Relaxed point defects in Mn3Fe3Ga2 (P-4m2)

Each is one defect in a periodic cell, named by the atoms that it adds and removes. Nearby atoms may have rearranged, and its site needn't be the most stable one. Unless it was free, the lattice is the bulk crystal's, which may come from another functional.

One Mn vacancy (Fe24Ga16Mn23, net moment 53.1 μB), relaxed in r2SCAN:
63
Lattice="-7.3601 -7.3601 0 7.3601 -7.3601 0 0 7.3601 7.7134" pbc="T T T"
Mn 0 -11.041 0.036
Fe -1.843 -9.191 0
Fe 1.843 -9.191 0
Mn 0 -7.351 0
Fe -5.552 -5.52 0.045
Fe -1.836 -5.52 0.001
Fe 1.836 -5.52 0.001
Fe 5.552 -5.52 0.045
Mn 0 -3.689 0
Fe -1.843 -1.849 0
Fe 1.843 -1.849 0
Mn 0 0.001 0.036
Mn -3.68 -9.2 1.894
Mn 0 -9.204 1.886
Mn 3.68 -9.2 1.894
Mn -3.681 -5.52 1.88
Mn 0 -5.52 1.89
Mn 3.681 -5.52 1.88
Mn 0 -1.836 1.886
Ga -1.843 -7.363 1.97
Ga 1.843 -7.363 1.97
Ga -5.558 -3.721 1.981
Ga -1.843 -3.677 1.97
Ga 1.843 -3.677 1.97
Ga 5.558 -3.721 1.981
Ga -1.802 0.041 1.981
Ga 1.802 0.041 1.981
Fe 0 -11.046 3.839
Fe -5.525 -5.52 3.836
Fe 5.525 -5.52 3.836
Fe 0 0.006 3.839
Fe -1.837 -9.203 3.854
Fe 1.837 -9.203 3.854
Fe 0 -7.357 3.861
Fe -1.839 -5.52 3.864
Fe 1.839 -5.52 3.864
Fe -3.682 -3.679 3.853
Fe 0 -3.683 3.861
Fe 3.682 -3.679 3.853
Fe -1.837 -1.837 3.854
Fe 1.837 -1.837 3.854
Fe -3.678 -0.001 3.853
Fe 3.678 -0.001 3.853
Ga -3.687 -5.52 5.744
Ga 3.687 -5.52 5.744
Ga -3.68 -1.84 5.743
Ga 3.68 -1.84 5.743
Ga 0 1.84 5.715
Ga 0 -9.205 5.751
Ga 0 -5.52 5.769
Mn -1.835 -3.683 5.829
Mn 1.835 -3.683 5.829
Ga 0 -1.835 5.751
Mn -5.525 0.003 5.829
Mn -1.832 0.012 5.805
Mn 1.832 0.012 5.805
Mn 5.525 0.003 5.829
Mn -1.832 3.668 5.805
Mn 1.832 3.668 5.805
Mn -3.679 0 7.712
Mn 3.679 0 7.712
Mn -3.679 3.68 7.712
Mn 3.679 3.68 7.712

One Fe vacancy (Fe23Ga16Mn24, net moment 60.3 μB), relaxed in r2SCAN:
63
Lattice="-7.3601 -7.3601 0 7.3601 -7.3601 0 0 7.3601 7.7134" pbc="T T T"
Mn -0.007 -11.033 0
Fe -1.84 -9.2 0
Fe 1.84 -9.197 0.004
Mn -3.673 -7.368 0
Mn 0.003 -7.357 0
Mn 3.677 -7.357 0
Fe 1.84 -5.52 0
Mn -3.673 -3.673 0
Mn 0.003 -3.684 0
Mn 3.677 -3.684 0
Fe -1.84 -1.84 0
Fe 1.84 -1.843 0.004
Mn -0.007 -0.007 0
Mn 0.048 -12.88 1.857
Mn -3.676 -9.219 1.899
Mn -0.004 -9.181 1.899
Mn 3.684 -9.181 1.899
Mn -3.728 -5.52 1.857
Mn -0.005 -5.52 1.893
Mn 3.685 -5.52 1.893
Mn -0.004 -1.859 1.899
Ga 1.84 -11.002 1.961
Ga -1.851 -7.35 1.968
Ga 1.84 -7.35 1.975
Ga -1.851 -3.69 1.968
Ga 1.84 -3.69 1.975
Ga 5.531 -3.69 1.968
Ga -1.829 0.01 1.968
Ga 1.84 -0.039 1.961
Fe -5.52 -5.52 3.824
Fe -1.869 -5.52 3.848
Fe -1.811 1.84 3.848
Fe 0.016 -11.026 3.851
Fe 1.84 -9.171 3.865
Fe -0.015 -7.344 3.862
Fe 1.84 -5.52 3.889
Fe -3.696 -3.665 3.851
Fe -0.015 -3.696 3.862
Fe 3.695 -3.696 3.862
Fe 1.84 -1.869 3.865
Fe -1.84 -1.84 3.857
Fe 5.52 -1.84 3.857
Fe -3.665 0.016 3.862
Fe 0.016 -0.015 3.851
Fe 3.664 -0.015 3.851
Ga 0.01 -9.189 5.745
Ga -3.69 -5.52 5.738
Ga 0.01 -1.851 5.745
Ga 3.67 -1.851 5.745
Ga -3.69 -1.829 5.745
Ga 0.01 1.84 5.738
Ga -0.039 -5.52 5.753
Mn -1.859 -3.676 5.815
Mn -1.821 -0.004 5.815
Mn 1.84 -0.005 5.82
Mn 5.501 -0.004 5.815
Ga -3.641 1.84 5.753
Mn -1.821 3.684 5.815
Mn 1.84 3.685 5.82
Mn 1.84 -3.728 5.857
Mn -5.52 0.048 5.857
Fe -1.837 1.84 7.709
Fe 5.517 1.84 7.709

One Ga vacancy (Fe24Ga15Mn24, net moment 57.5 μB), relaxed in r2SCAN:
63
Lattice="-7.3601 -7.3601 0 7.3601 -7.3601 0 0 7.3601 7.7134" pbc="T T T"
Fe -5.525 -9.181 0.003
Fe 5.525 -9.181 0.003
Mn -3.688 -7.35 0.004
Mn 3.688 -7.35 0.004
Fe -1.826 -5.485 0.039
Fe 1.826 -5.485 0.039
Mn 0 -3.65 0.022
Mn 0 -9.147 1.828
Mn 0 -12.876 1.896
Mn -3.695 -9.192 1.889
Mn 3.695 -9.192 1.889
Ga -1.856 -7.354 1.934
Ga 1.856 -7.354 1.934
Mn 0 -5.555 1.851
Mn -3.694 -5.507 1.891
Mn 3.694 -5.507 1.891
Mn 0 -1.831 1.899
Ga -5.529 -3.672 1.96
Ga -1.838 -3.666 1.988
Ga 1.838 -3.666 1.988
Ga 5.529 -3.672 1.96
Ga -1.832 0.011 1.975
Ga 1.832 0.011 1.975
Fe 0 -11.002 3.826
Fe -1.853 -9.182 3.844
Fe 1.853 -9.182 3.844
Fe 0 -7.355 3.815
Fe -1.856 -5.528 3.845
Fe 1.856 -5.528 3.845
Fe -5.534 -5.507 3.851
Fe 5.534 -5.507 3.851
Fe -3.691 -3.669 3.865
Fe 0 -3.687 3.859
Fe 3.691 -3.669 3.865
Fe -1.83 -1.835 3.884
Fe 1.83 -1.835 3.884
Fe -3.651 0.004 3.872
Fe 0 -0.008 3.868
Fe 3.651 0.004 3.872
Ga 0 -9.189 5.73
Ga -3.708 -5.518 5.747
Ga 0 -5.528 5.731
Ga 3.708 -5.518 5.747
Mn -1.844 -3.696 5.824
Mn 1.844 -3.696 5.824
Ga -3.677 -1.828 5.759
Ga 0 -1.838 5.792
Ga 3.677 -1.828 5.759
Mn -5.513 0.008 5.817
Mn 5.513 0.008 5.817
Mn 0 1.847 5.796
Mn -1.809 3.687 5.83
Mn 1.809 3.687 5.83
Mn -1.769 0.034 5.894
Mn 1.769 0.034 5.894
Mn 0 -7.35 7.709
Fe -1.838 -5.523 7.707
Fe 1.838 -5.523 7.707
Mn -3.679 -3.667 7.711
Mn 0 -3.699 7.704
Mn 3.679 -3.667 7.711
Fe -1.842 -1.836 7.712
Fe 1.842 -1.836 7.712
